Relaxed structures from a DFT study of a Ga dangling bond (backed by three N) near the interface of Al2O3 on Al0.25Ga0.75N(0001)

They can include metastable forms and reference structures, such as a clean host or a free molecule. Learned potentials proposed many of the starting structures, and made any amorphous part.

A reaction's end (Al71Ga56H6N76O79, net moment 1 μB), relaxed in r2SCAN:
288
Lattice="11.4785 0 0 -0.4415 11.47 0 -0.3357 -0.4538 23.5157" pbc="T T T"
N 3.493 0.889 0.021
N 5.577 3.179 0.04
N 8.72 2.398 0.146
N 2.529 4.003 0.123
N 10.944 4.796 0.116
N 7.841 5.495 0.066
N 0.8 10.091 0.064
N 0.353 1.685 0.194
N 4.708 6.29 0.21
N 6.918 8.592 0.187
N 6.533 0.164 0.314
N 1.73 7.082 0.276
N 10.037 7.844 0.325
N 3.945 9.325 0.261
N 9.113 10.921 0.331
Al 5.174 1.462 0.728
Ga 2.179 2.182 0.719
Ga 10.469 3.008 0.746
Ga 7.346 3.721 0.682
Ga 4.321 4.464 0.768
Ga 1.216 5.256 0.802
Ga 9.565 6.002 0.808
Ga 6.536 6.762 0.782
Al 3.48 7.572 0.848
Ga 2.563 10.625 0.758
Ga 10.955 11.342 0.804
Al 8.28 0.72 0.875
Ga 0.35 8.354 0.851
Ga 8.663 9.093 0.898
Al 5.662 9.837 0.859
N 5.161 1.401 2.671
N 2.142 2.178 2.695
N 10.504 2.978 2.7
N 7.387 3.735 2.684
N 4.304 4.499 2.726
N 6.511 6.807 2.735
N 3.385 7.566 2.734
N 5.649 9.901 2.746
N 2.541 10.677 2.718
N 10.938 11.38 2.747
N 8.229 0.691 2.755
N 1.228 5.314 2.754
N 9.6 6.023 2.762
N 0.383 8.315 2.792
N 8.714 9.099 2.815
Al 6.491 0.193 3.336
Al 3.431 0.941 3.329
Ga 0.354 1.708 3.346
Ga 8.723 2.485 3.346
Ga 5.627 3.203 3.313
Ga 2.536 3.986 3.337
Ga 4.74 6.292 3.35
Ga 3.856 9.372 3.342
Ga 10.938 4.757 3.372
Ga 7.821 5.512 3.353
Al 1.67 7.054 3.374
Ga 10.058 7.816 3.379
Ga 6.94 8.588 3.4
Ga 0.797 10.124 3.392
Ga 9.152 10.901 3.386
N 6.505 0.195 5.237
N 3.388 0.91 5.245
N 0.298 1.738 5.304
N 8.768 2.494 5.306
N 5.627 3.232 5.27
N 2.528 3.994 5.29
N 10.913 4.725 5.332
N 7.796 5.564 5.306
N 4.779 6.332 5.307
N 1.649 7.052 5.272
N 10.021 7.855 5.33
N 3.821 9.402 5.294
N 0.81 10.142 5.338
N 9.156 10.855 5.341
N 6.974 8.577 5.35
Ga 11.375 -0.064 5.95
Ga 8.269 0.699 5.915
Ga 5.156 1.449 5.888
Ga 2.084 2.209 5.932
Al 10.49 2.978 5.932
Ga 7.397 3.754 5.902
Ga 4.303 4.524 5.883
Ga 1.207 5.272 5.945
Ga 9.591 6.043 5.915
Al 6.513 6.824 5.904
Ga 3.412 7.597 5.913
Ga 0.332 8.344 5.935
Al 8.718 9.101 5.921
Ga 5.615 9.88 5.902
Al 2.534 10.648 5.92
N 5.133 1.474 7.838
N 10.482 2.934 7.838
N 4.251 4.521 7.824
N 6.513 6.834 7.791
N 8.733 9.118 7.818
N 5.561 9.891 7.849
N 2.546 10.629 7.822
N -0.077 -0.025 7.91
N 8.264 0.735 7.882
N 2.043 2.253 7.907
N 7.415 3.731 7.853
N 1.234 5.25 7.921
N 9.601 6.038 7.858
N 3.412 7.646 7.866
N 0.33 8.342 7.886
Al 8.732 2.496 8.433
Ga 5.61 3.263 8.43
Ga 4.739 6.323 8.41
Ga 6.941 8.642 8.436
Ga 6.464 0.21 8.464
Ga 3.371 0.946 8.502
Al 0.314 1.722 8.521
Al 2.554 3.993 8.47
Ga 10.891 4.745 8.499
Ga 7.821 5.551 8.458
Ga 1.659 7.077 8.507
Ga 10.04 7.819 8.504
Al 3.833 9.4 8.468
Ga 0.786 10.123 8.538
Ga 9.179 10.902 8.473
N 8.758 2.532 10.315
N 4.746 6.307 10.332
N 6.418 0.228 10.423
N 5.581 3.301 10.366
N 2.633 4.006 10.378
N 7.791 5.576 10.402
N 6.913 8.73 10.373
N 3.829 9.441 10.367
N 9.177 10.909 10.431
N 3.341 0.915 10.476
N 0.291 1.734 10.454
N 10.857 4.73 10.471
N 1.67 7.06 10.483
N 10.04 7.797 10.452
N 0.812 10.091 10.509
Ga 8.247 0.743 10.878
Ga 7.378 3.767 10.936
Ga 1.216 5.225 10.888
Ga 5.091 1.547 11.005
Al 10.442 2.964 11.05
Al 4.356 4.589 10.979
Ga 6.482 6.894 10.953
Ga 3.472 7.625 10.974
Ga 8.722 9.13 11.004
Al 5.566 9.935 10.988
Ga 2.062 2.259 11.061
Al 2.527 10.626 11.117
Ga -0.1 -0.119 11.184
Ga 9.523 6.038 11.156
Ga 0.317 8.291 11.155
O 4.684 4.771 12.744
O 1.166 4.982 12.714
O 6.578 7.373 12.721
O 5.332 9.956 12.74
H 10.691 0.585 12.75
N 8.12 0.94 12.756
O 7.29 3.502 12.764
O 3.86 7.513 12.778
O 9.038 8.998 12.838
O 4.754 2.001 12.855
O 10.397 2.98 12.864
O 2.587 10.784 12.913
H 7.135 0.784 12.973
O 1.868 2.415 12.991
O 9.003 6.154 12.981
O 0.217 7.856 13.049
O -0.18 10.61 13.026
H 8.583 0.141 13.18
Al 5.681 3.41 13.626
Al 8.136 7.66 13.554
Al 8.687 2.679 13.732
Al 0.486 3.561 13.673
Al 5.309 8.32 13.701
Al 3.974 6.058 13.789
Al 0.832 6.359 13.78
Al 4.156 10.778 13.869
Al 3.323 2.157 13.98
Al 10.554 9.123 14.002
Al 1.173 11.108 14.229
O -0.364 5.318 14.582
Al 9.324 5.664 14.735
O 2.4 6.175 14.652
O 4.147 3.525 14.838
O 6.964 8.563 14.768
O 5.607 0.385 14.87
O 5.093 6.783 14.911
O 4.234 9.321 14.875
O 3.159 0.65 14.983
O 8.998 3.928 14.963
O 9.633 7.596 14.979
O 0.486 0.758 15.128
O 8.79 1.359 15.056
O 6.685 2.868 15.073
O 0.775 9.607 15.158
O 9.461 10.18 15.159
O 0.863 3.327 15.408
Al 10.232 0.399 15.464
O 7.526 5.84 15.485
Al 7.073 1.092 15.567
Al 7.986 9.522 15.898
Al 6.512 7.208 16.004
Al 7.536 4.112 16.133
Al -0.119 4.723 16.325
Al 4.544 0.743 16.389
Al 2.358 6.339 16.424
O 7.228 10.947 16.516
Al 0.624 1.915 16.611
Al 4.359 3.855 16.578
Al 4.044 9.024 16.567
O 9.745 5.658 16.799
O 2.537 8.081 16.762
Al 1.008 9.083 16.807
O 0.732 6.138 16.86
Al 9.669 7.443 16.905
O 10.485 1.13 17.014
O 7.998 8.113 16.982
O 6.153 1.341 17.125
O 3.817 2.259 17.123
O 5.948 4.41 17.2
O 5.325 7.938 17.223
O 3.271 5.1 17.283
O 10.815 8.767 17.311
O 3.968 10.649 17.325
O -0.189 3.392 17.556
O 8.515 3.666 17.635
Al 7.162 0.281 18.017
Al 9.643 2.359 17.97
O 1.58 1.329 18.058
O 1.584 9.794 18.386
Al 9.084 5.219 18.541
O 8.497 1.115 18.688
Al 3.261 2.215 18.811
O 9.735 7.092 18.853
Al 5.078 7.567 18.943
Al 5.899 4.528 19.021
Al 10.287 9.195 18.986
Al 1.545 -0.102 19.142
O 2.112 3.591 19.218
Al 2.938 5.21 19.244
O 8.691 10.009 19.192
Al 4.097 10.55 19.248
O 5.906 10.688 19.152
O -0.607 10.899 19.237
O 4.661 5.902 19.289
O 3.754 8.711 19.284
Al 0.288 3.363 19.355
O 1.692 6.545 19.353
O 3.433 0.513 19.503
O 10.569 2.07 19.528
O 4.791 3.184 19.518
O 10.646 4.83 19.491
Al 1.956 8.344 19.539
Al 9.875 0.389 19.569
O 7.534 5.095 19.558
Al -0.18 6.557 19.692
Al 7.128 9.572 19.727
O 6.507 7.984 19.808
O 0.126 8.406 19.958
O 1.604 -0.355 21.042
O 6.708 1.981 21.215
O 0.552 3.535 21.231
O 3.05 5.038 21.175
O 3.992 10.512 21.219
O 9.294 0.513 21.294
O 3.408 2.205 21.433
Al 5.224 2.849 21.406
O 5.793 4.669 21.426
O 2.048 8.568 21.357
O 8.929 3.758 21.472
Al 7.587 5.034 21.504
O 10.815 6.276 21.458
O 7.251 9.65 21.497
Al 3.201 0.373 21.56
O 8.019 6.826 21.601
O 4.825 7.544 21.601
O 10.024 9.185 21.618
Al 0.475 9.508 21.633
Al 10.586 4.457 21.717
Al 8.33 2.025 21.76
Al 2.243 3.557 21.758
Al 6.625 7.975 21.759
Al 4.471 5.802 21.861
Al 3.671 8.904 21.914
Al 9.627 7.448 22.013
Al 8.751 10.385 22.029
H 0.011 1.209 22.688
H 6.22 -0.307 22.803
H 1.361 6.652 22.771

A reaction's end (Al71Ga56H6N76O79, net moment 1 μB), relaxed in HSE06:
288
Lattice="11.4785 0 0 -0.4415 11.47 0 -0.3357 -0.4538 23.5157" pbc="T T T"
N 3.49 0.886 0.013
N 5.573 3.179 0.032
N 2.526 3.998 0.12
N 10.946 4.796 0.121
N 7.838 5.495 0.064
N 0.798 10.09 0.061
N 0.353 1.682 0.199
N 8.718 2.399 0.153
N 4.709 6.29 0.201
N 6.917 8.595 0.187
N 6.531 0.163 0.319
N 1.732 7.079 0.278
N 10.036 7.847 0.326
N 3.946 9.328 0.255
N 9.112 10.923 0.328
Al 5.17 1.458 0.728
Ga 2.178 2.178 0.724
Ga 7.344 3.718 0.689
Ga 10.472 3.004 0.753
Ga 4.317 4.463 0.767
Ga 1.219 5.253 0.809
Ga 9.565 6.001 0.811
Ga 6.535 6.763 0.781
Al 3.482 7.571 0.846
Ga 2.563 10.623 0.758
Ga 10.954 11.34 0.81
Al 8.278 0.718 0.882
Ga 0.353 8.35 0.851
Ga 8.662 9.094 0.901
Al 5.661 9.835 0.865
N 5.162 1.387 2.67
N 2.144 2.161 2.696
N 10.505 2.961 2.703
N 7.388 3.718 2.684
N 4.307 4.481 2.722
N 6.514 6.788 2.733
N 3.39 7.55 2.73
N 5.651 9.882 2.748
N 2.543 10.661 2.715
N 8.231 0.675 2.759
N 1.23 5.293 2.758
N 9.601 6.004 2.762
N 0.385 8.297 2.79
N 8.716 9.082 2.815
N 10.94 11.363 2.75
Al 6.492 0.174 3.336
Al 3.433 0.922 3.33
Ga 5.63 3.187 3.32
Ga 2.541 3.966 3.343
Ga 3.857 9.355 3.341
Ga 0.356 1.691 3.352
Ga 8.725 2.468 3.352
Ga 10.94 4.736 3.38
Ga 7.821 5.492 3.359
Ga 4.744 6.273 3.35
Al 1.674 7.033 3.371
Ga 10.06 7.795 3.379
Ga 6.944 8.567 3.401
Ga 0.801 10.105 3.391
Ga 9.154 10.881 3.39
N 6.51 0.162 5.238
N 3.392 0.881 5.247
N 0.302 1.708 5.31
N 8.772 2.459 5.314
N 5.638 3.2 5.279
N 2.537 3.96 5.295
N 10.917 4.685 5.34
N 7.8 5.523 5.314
N 4.786 6.296 5.308
N 1.655 7.016 5.269
N 10.027 7.816 5.33
N 3.826 9.367 5.291
N 0.817 10.109 5.335
N 9.162 10.819 5.346
N 6.978 8.54 5.352
Ga 11.385 -0.096 5.946
Ga 8.276 0.664 5.917
Ga 5.161 1.416 5.887
Ga 2.087 2.178 5.939
Al 10.492 2.938 5.946
Ga 7.407 3.713 5.924
Ga 4.31 4.49 5.89
Ga 1.213 5.233 5.945
Ga 9.595 6.003 5.918
Al 6.52 6.783 5.908
Ga 3.418 7.561 5.908
Ga 0.34 8.308 5.926
Al 8.724 9.06 5.917
Ga 5.619 9.845 5.896
Al 2.541 10.614 5.912
N 5.14 1.432 7.84
N 4.261 4.473 7.836
N 6.522 6.778 7.8
N 8.742 9.062 7.816
N 5.565 9.844 7.847
N 2.556 10.585 7.814
N -0.057 -0.07 7.905
N 8.271 0.676 7.889
N 2.047 2.208 7.923
N 10.48 2.875 7.867
N 7.434 3.671 7.891
N 1.24 5.199 7.926
N 9.607 5.978 7.863
N 3.42 7.594 7.864
N 0.341 8.291 7.878
Ga 5.615 3.215 8.438
Ga 4.746 6.275 8.414
Ga 6.944 8.592 8.42
Al 3.835 9.349 8.448
Ga 9.203 10.848 8.449
Ga 6.467 0.163 8.453
Ga 3.38 0.898 8.498
Al 0.322 1.668 8.536
Al 8.74 2.415 8.466
Al 2.563 3.948 8.48
Ga 10.9 4.69 8.506
Ga 7.833 5.5 8.476
Ga 1.668 7.024 8.499
Ga 10.056 7.756 8.483
Ga 0.801 10.069 8.521
N 4.758 6.256 10.343
N 3.82 9.38 10.349
N 6.415 0.171 10.417
N 8.761 2.388 10.398
N 5.597 3.247 10.386
N 2.65 3.955 10.401
N 7.799 5.506 10.44
N 10.063 7.708 10.44
N 6.916 8.681 10.364
N 9.233 10.824 10.399
N 3.356 0.862 10.477
N 0.295 1.655 10.499
N 10.858 4.659 10.487
N 1.678 6.994 10.48
N 0.839 10.014 10.494
Ga 8.252 0.572 10.888
Ga 7.394 3.682 10.926
Ga 1.221 5.168 10.89
Ga 8.755 9.037 10.925
Al 5.536 9.874 10.947
Ga 5.102 1.492 11.009
Al 4.378 4.542 10.995
Ga 6.487 6.848 10.965
Ga 3.472 7.566 10.962
Ga 2.079 2.203 11.057
Al 10.458 2.899 11.054
Ga 0.334 8.226 11.135
Al 2.533 10.574 11.103
Ga -0.054 -0.211 11.162
Ga 9.53 5.976 11.188
N 8.088 -0.15 12.711
O 1.155 4.975 12.733
O 6.568 7.395 12.724
O 5.253 9.957 12.713
O 7.358 3.308 12.768
O 4.756 4.753 12.77
O 3.861 7.489 12.773
O 9.059 8.954 12.792
H 8.257 10.498 12.832
O 4.762 1.992 12.856
O 10.418 2.982 12.892
O 2.538 10.771 12.899
H 6.694 10.984 12.889
O 1.894 2.401 13.004
O 8.972 6.128 13.038
O 0.229 7.87 13.048
O -0.284 10.729 12.997
H 8.354 0.485 13.466
Al 5.702 3.369 13.644
Al 8.124 7.662 13.555
Al 0.552 3.535 13.662
Al 5.275 8.334 13.695
Al 8.802 2.974 13.793
Al 4.007 6.051 13.796
Al 0.852 6.374 13.78
Al 4.091 10.816 13.885
Al 3.35 2.144 13.982
Al 10.579 9.167 13.959
Al 1.12 11.122 14.159
O -0.364 5.426 14.628
O 8.759 1.384 14.654
O 2.424 6.165 14.652
O 5.629 0.415 14.837
Al 9.347 5.783 14.828
O 6.962 8.623 14.75
O 4.176 3.495 14.859
O 5.101 6.825 14.912
O 4.228 9.352 14.876
O 3.204 0.618 14.952
O 9.588 7.67 14.998
O 0.504 0.802 15.099
O 6.727 2.957 15.118
O 9.046 4.037 15.102
O 0.721 9.634 15.12
O 9.459 10.247 15.075
Al 10.232 0.475 15.297
O 0.837 3.373 15.402
Al 7.074 1.161 15.507
O 7.52 5.911 15.555
Al 8.014 9.587 15.849
Al 6.501 7.292 16.009
Al 7.509 4.202 16.219
Al -0.119 4.777 16.335
Al 4.563 0.76 16.38
Al 2.366 6.355 16.422
O 7.329 11.083 16.424
Al 0.58 1.966 16.585
Al 4.366 3.859 16.603
Al 4.023 9.049 16.567
O 2.514 8.112 16.723
O 10.344 1.315 16.803
O 9.746 5.75 16.839
Al 0.982 9.11 16.777
O 0.757 6.156 16.898
Al 9.629 7.522 16.945
O 7.976 8.228 16.988
O 6.174 1.366 17.084
O 3.822 2.259 17.134
O 5.307 7.971 17.227
O 5.939 4.432 17.251
O 3.282 5.118 17.284
O 10.793 8.819 17.314
O 3.979 10.676 17.312
O -0.19 3.444 17.56
O 8.512 3.738 17.68
Al 7.195 0.311 17.969
O 1.528 1.345 18.013
Al 9.637 2.424 17.973
O 1.568 9.816 18.354
Al 9.083 5.28 18.579
O 8.513 1.147 18.667
Al 3.268 2.243 18.823
O 9.722 7.158 18.884
Al 5.067 7.6 18.951
Al 10.283 9.236 19.003
Al 1.535 -0.075 19.108
Al 5.887 4.563 19.08
O 5.92 10.721 19.1
O 2.11 3.609 19.21
O 8.686 10.052 19.215
Al 4.1 10.583 19.232
O -0.623 10.947 19.196
Al 0.287 3.402 19.349
Al 2.93 5.234 19.25
O 4.646 5.938 19.301
O 3.745 8.75 19.258
O 1.693 6.58 19.366
O 3.407 0.531 19.473
O 10.58 2.091 19.492
O 4.782 3.205 19.528
O 10.646 4.875 19.49
Al 1.952 8.383 19.53
Al 9.864 0.423 19.581
O 7.531 5.141 19.582
Al -0.177 6.596 19.702
Al 7.12 9.611 19.732
O 6.497 8.025 19.806
O 0.13 8.446 19.958
O 1.593 -0.343 21.019
O 6.713 2.016 21.212
O 0.549 3.563 21.218
O 3.047 5.044 21.173
O 3.99 10.536 21.193
O 9.291 0.54 21.297
O 2.055 8.598 21.346
O 3.398 2.208 21.421
Al 5.221 2.859 21.427
O 5.788 4.687 21.406
O 8.934 3.776 21.475
Al 7.587 5.052 21.525
O 10.811 6.3 21.46
O 7.237 9.678 21.499
Al 3.184 0.38 21.557
O 8.012 6.849 21.608
O 4.821 7.564 21.592
O 10.017 9.204 21.61
Al 0.48 9.524 21.634
Al 10.588 4.479 21.731
Al 8.325 2.049 21.778
Al 2.24 3.565 21.757
Al 6.621 7.997 21.763
Al 4.466 5.819 21.854
Al 3.672 8.928 21.91
Al 9.621 7.468 22.018
Al 8.746 10.403 22.028
H 0.009 1.204 22.695
H 6.224 -0.314 22.811
H 1.364 6.646 22.775

A reaction's end (Al71Ga56H6N76O79, net moment 1 μB), relaxed in HSE06:
288
Lattice="11.4785 0 0 -0.4415 11.47 0 -0.3357 -0.4538 23.5157" pbc="T T T"
N 3.491 0.89 0.023
N 5.574 3.182 0.048
N 2.528 4.003 0.122
N 10.945 4.796 0.12
N 7.838 5.497 0.073
N 0.799 10.093 0.069
N 0.353 1.686 0.203
N 8.72 2.399 0.154
N 4.706 6.292 0.214
N 6.917 8.593 0.191
N 6.531 0.165 0.321
N 1.729 7.085 0.284
N 10.036 7.846 0.327
N 3.942 9.327 0.261
N 9.113 10.923 0.331
Al 5.171 1.463 0.731
Ga 2.179 2.184 0.722
Ga 7.344 3.721 0.685
Ga 10.47 3.009 0.751
Ga 4.316 4.465 0.77
Ga 1.217 5.258 0.803
Ga 9.564 6.003 0.808
Ga 6.534 6.765 0.783
Ga 2.563 10.627 0.759
Ga 10.953 11.344 0.808
Al 8.278 0.721 0.879
Al 3.479 7.574 0.852
Ga 0.349 8.356 0.854
Ga 8.662 9.096 0.898
Al 5.659 9.838 0.862
N 5.159 1.403 2.674
N 2.141 2.18 2.698
N 10.503 2.98 2.705
N 7.385 3.736 2.687
N 4.302 4.501 2.728
N 6.509 6.808 2.737
N 3.384 7.569 2.737
N 5.647 9.9 2.748
N 2.539 10.678 2.719
N 8.229 0.692 2.758
N 1.227 5.314 2.756
N 9.599 6.025 2.763
N 0.38 8.318 2.794
N 8.713 9.1 2.815
N 10.937 11.381 2.751
Al 6.489 0.194 3.334
Al 3.429 0.941 3.33
Ga 0.353 1.709 3.348
Ga 8.721 2.487 3.346
Ga 5.625 3.205 3.314
Ga 2.536 3.988 3.34
Ga 3.853 9.376 3.343
Ga 10.937 4.759 3.374
Ga 7.819 5.514 3.353
Ga 4.739 6.294 3.35
Al 1.668 7.055 3.374
Ga 10.056 7.817 3.38
Ga 6.94 8.588 3.4
Ga 0.797 10.126 3.394
Ga 9.15 10.9 3.388
N 6.503 0.196 5.237
N 3.386 0.912 5.247
N 0.296 1.74 5.305
N 8.765 2.495 5.306
N 5.625 3.233 5.271
N 2.527 3.996 5.292
N 10.911 4.727 5.333
N 7.795 5.565 5.306
N 4.777 6.333 5.308
N 1.647 7.053 5.273
N 10.02 7.856 5.331
N 3.82 9.403 5.295
N 0.808 10.144 5.34
N 9.155 10.857 5.343
N 6.971 8.579 5.35
Ga 8.268 0.701 5.913
Ga 5.154 1.45 5.886
Ga 2.081 2.212 5.932
Al 10.488 2.98 5.93
Ga 7.394 3.755 5.902
Ga 4.302 4.526 5.883
Ga 1.206 5.272 5.944
Ga 9.588 6.045 5.915
Al 6.512 6.825 5.903
Ga 3.411 7.599 5.912
Ga 0.331 8.346 5.934
Al 8.717 9.101 5.921
Ga 5.613 9.883 5.9
Al 2.533 10.649 5.918
Ga 11.374 -0.062 5.951
N 5.131 1.475 7.837
N 10.48 2.938 7.836
N 4.25 4.523 7.824
N 6.511 6.835 7.791
N 8.731 9.12 7.817
N 5.56 9.894 7.847
N 2.544 10.631 7.821
N -0.078 -0.023 7.91
N 8.261 0.737 7.879
N 2.041 2.255 7.905
N 7.411 3.734 7.851
N 1.232 5.253 7.92
N 9.6 6.039 7.857
N 3.411 7.646 7.866
N 0.329 8.344 7.885
Al 8.73 2.498 8.428
Ga 5.606 3.264 8.428
Ga 4.737 6.323 8.409
Ga 6.939 8.644 8.431
Ga 6.461 0.212 8.462
Ga 3.369 0.947 8.499
Al 0.312 1.726 8.517
Al 2.552 3.996 8.469
Ga 10.889 4.745 8.497
Ga 7.82 5.552 8.456
Ga 1.658 7.079 8.506
Ga 10.039 7.82 8.5
Al 3.833 9.402 8.463
Ga 0.786 10.124 8.536
Ga 9.175 10.905 8.468
N 8.755 2.536 10.308
N 4.746 6.307 10.331
N 6.417 0.231 10.421
N 5.579 3.301 10.364
N 2.629 4.008 10.378
N 7.788 5.578 10.4
N 10.039 7.799 10.449
N 6.912 8.733 10.368
N 3.826 9.443 10.363
N 9.174 10.911 10.424
N 3.338 0.918 10.472
N 0.289 1.737 10.451
N 10.855 4.734 10.467
N 1.669 7.061 10.482
N 0.81 10.092 10.508
Ga 8.248 0.748 10.873
Ga 7.374 3.769 10.932
Ga 1.212 5.226 10.887
Ga 5.089 1.547 11
Al 10.439 2.967 11.044
Al 4.355 4.589 10.978
Ga 6.481 6.899 10.951
Ga 3.472 7.625 10.969
Ga 8.722 9.132 11.001
Al 5.562 9.938 10.983
Ga 2.06 2.262 11.059
Al 2.526 10.629 11.114
Ga -0.103 -0.112 11.161
Ga 9.519 6.041 11.152
Ga 0.315 8.29 11.154
N 8.129 0.949 12.749
O 4.678 4.768 12.747
O 1.154 4.981 12.713
O 6.583 7.386 12.715
O 5.325 9.96 12.734
H 10.732 0.484 12.795
O 4.754 1.998 12.849
O 7.283 3.502 12.758
O 3.869 7.516 12.77
O 9.045 8.998 12.834
O 10.395 2.981 12.857
O 2.586 10.786 12.91
H 7.153 0.773 12.976
O 1.874 2.42 12.99
O 9.002 6.161 12.98
O 0.22 7.853 13.049
O -0.175 10.61 13.032
H 8.618 0.168 13.171
Al 5.679 3.401 13.625
Al 8.14 7.665 13.551
Al 8.681 2.683 13.727
Al 0.479 3.558 13.668
Al 5.312 8.326 13.696
Al 3.982 6.068 13.783
Al 0.832 6.355 13.782
Al 4.153 10.781 13.869
Al 3.329 2.147 13.974
Al 10.557 9.119 14.003
Al 1.177 11.1 14.237
O -0.368 5.323 14.581
O 2.407 6.173 14.643
Al 9.321 5.669 14.734
O 4.157 3.504 14.843
O 6.972 8.566 14.764
O 5.611 0.385 14.866
O 5.1 6.794 14.903
O 4.24 9.324 14.873
O 3.17 0.639 14.976
O 8.795 1.358 15.045
O 8.992 3.934 14.955
O 9.629 7.6 14.979
O 0.498 0.751 15.139
O 6.694 2.866 15.068
O 0.775 9.6 15.162
O 9.471 10.183 15.155
O 0.838 3.322 15.403
Al 10.238 0.403 15.456
O 7.527 5.842 15.495
Al 7.081 1.089 15.559
Al 8 9.52 15.888
Al 6.516 7.217 15.997
Al 7.54 4.112 16.131
Al -0.122 4.723 16.32
Al 4.556 0.736 16.387
Al 2.364 6.33 16.417
O 7.241 10.944 16.503
Al 0.621 1.918 16.614
Al 4.365 3.84 16.582
Al 4.046 9.019 16.563
O 9.747 5.656 16.798
O 0.739 6.134 16.845
O 2.541 8.074 16.757
Al 1.008 9.067 16.806
Al 9.665 7.438 16.907
O 10.484 1.141 17.003
O 8 8.119 16.978
O 6.163 1.329 17.116
O 3.824 2.246 17.13
O 5.951 4.397 17.204
O 5.326 7.935 17.222
O 3.274 5.09 17.279
O 10.815 8.758 17.315
O 3.972 10.643 17.324
O -0.183 3.396 17.561
O 8.522 3.667 17.634
Al 7.172 0.269 18.004
Al 9.646 2.359 17.97
O 1.577 1.333 18.066
O 1.578 9.785 18.384
Al 9.088 5.214 18.543
O 8.503 1.106 18.679
Al 3.26 2.212 18.815
O 9.734 7.08 18.849
Al 5.076 7.569 18.943
Al 5.898 4.527 19.022
Al 10.295 9.202 18.985
Al 1.548 -0.106 19.14
O 5.911 10.684 19.145
O 2.114 3.59 19.227
Al 2.94 5.207 19.244
O 8.697 10.005 19.208
Al 4.098 10.546 19.244
O -0.607 10.904 19.236
O 4.661 5.903 19.284
O 3.751 8.711 19.284
Al 0.288 3.362 19.356
O 1.688 6.544 19.353
O 3.43 0.507 19.501
O 10.566 2.072 19.526
O 4.79 3.189 19.523
O 10.646 4.827 19.497
Al 1.952 8.342 19.541
Al 9.874 0.392 19.573
O 7.534 5.087 19.561
Al -0.185 6.555 19.694
Al 7.13 9.573 19.734
O 6.498 7.992 19.815
O 0.121 8.403 19.962
O 1.606 -0.36 21.04
O 6.708 1.996 21.227
O 0.552 3.538 21.232
O 3.053 5.037 21.176
O 3.99 10.51 21.216
O 9.289 0.516 21.295
O 3.409 2.201 21.433
Al 5.223 2.856 21.41
O 5.791 4.674 21.431
O 2.045 8.568 21.357
O 8.929 3.759 21.482
Al 7.586 5.033 21.508
O 10.805 6.275 21.458
O 7.252 9.648 21.501
Al 3.2 0.369 21.559
O 8.015 6.827 21.606
O 4.823 7.545 21.607
O 10.027 9.186 21.627
Al 0.476 9.508 21.637
Al 10.585 4.457 21.719
Al 8.327 2.029 21.77
Al 2.245 3.556 21.753
Al 6.622 7.976 21.763
Al 4.47 5.803 21.865
Al 3.667 8.905 21.912
Al 9.623 7.45 22.016
Al 8.752 10.386 22.029
H 0.009 1.211 22.7
H 6.218 -0.308 22.812
H 1.365 6.657 22.781
